Relaxed crystal structures

LiScSe2 (R-3m), relaxed in r2SCAN+rVV10:
{"group": "R-3m", "cell": {"a": 3.845, "c": 19.079}, "sites": [["Li", "3a", 0, 0, 0], ["Sc", "3b", 0, 0, 0.5], ["Se", "6c", 0, 0, 0.2476]]}

BaSc2Se4 (Pnma), relaxed in r2SCAN+rVV10:
{"group": "Pnma", "cell": {"a": 12.417, "b": 3.992, "c": 14.496}, "sites": [["Ba", "4c", 0.761, 0.25, 0.6679], ["Sc", "4c", 0.422, 0.25, 0.0985], ["Sc", "4c", 0.4395, 0.25, 0.6076], ["Se", "4c", 0.2046, 0.25, 0.15], ["Se", "4c", 0.1204, 0.25, 0.4765], ["Se", "4c", 0.526, 0.25, 0.7837], ["Se", "4c", 0.4167, 0.25, 0.4253]]}

Sc2Se3 (R-3c), relaxed in r2SCAN+rVV10:
{"group": "R-3c", "cell": {"a": 6.722, "c": 18.429}, "sites": [["Sc", "12c", 0, 0, 0.3441], ["Se", "18e", 0.3135, 0, 0.25]]}

Sc2Se3 (Ia-3), relaxed in r2SCAN+rVV10:
{"group": "Ia-3", "cell": {"a": 12.493}, "sites": [["Sc", "8b", 0.25, 0.25, 0.25], ["Sc", "24d", 0.9464, 0, 0.25], ["Se", "48e", 0.3944, 0.1641, 0.3848]]}

YSc3Se6 (R3), relaxed in r2SCAN+rVV10:
{"group": "R3", "cell": {"a": 6.839, "c": 18.614}, "sites": [["Y", "3a", 0, 0, 0.346], ["Sc", "3a", 0, 0, 0.1537], ["Sc", "3a", 0, 0, 0.651], ["Sc", "3a", 0, 0, 0.8417], ["Se", "9b", 0.3146, -0.0055, 0.2441], ["Se", "9b", 0.6854, 0.9774, 0.7467]]}

Sc2Te2Se (P63/mmc), relaxed in r2SCAN:
{"group": "P6_3/mmc", "cell": {"a": 4.011, "c": 20.515}, "sites": [["Se", "2c", "1/3", "2/3", 0.25], ["Sc", "4e", 0, 0, 0.1639], ["Te", "4f", "1/3", "2/3", 0.5861]]}

Sc2Te2Se (C2/c), relaxed in r2SCAN+rVV10:
{"group": "C2/c", "cell": {"a": 12.226, "b": 7.101, "c": 7.476, "beta": 120.15}, "sites": [["Sc", "8f", 0.0838, 0.7634, 0.0241], ["Te", "8f", 0.1614, 0.5911, 0.7453], ["Se", "4e", 0, 0.9436, 0.25]]}
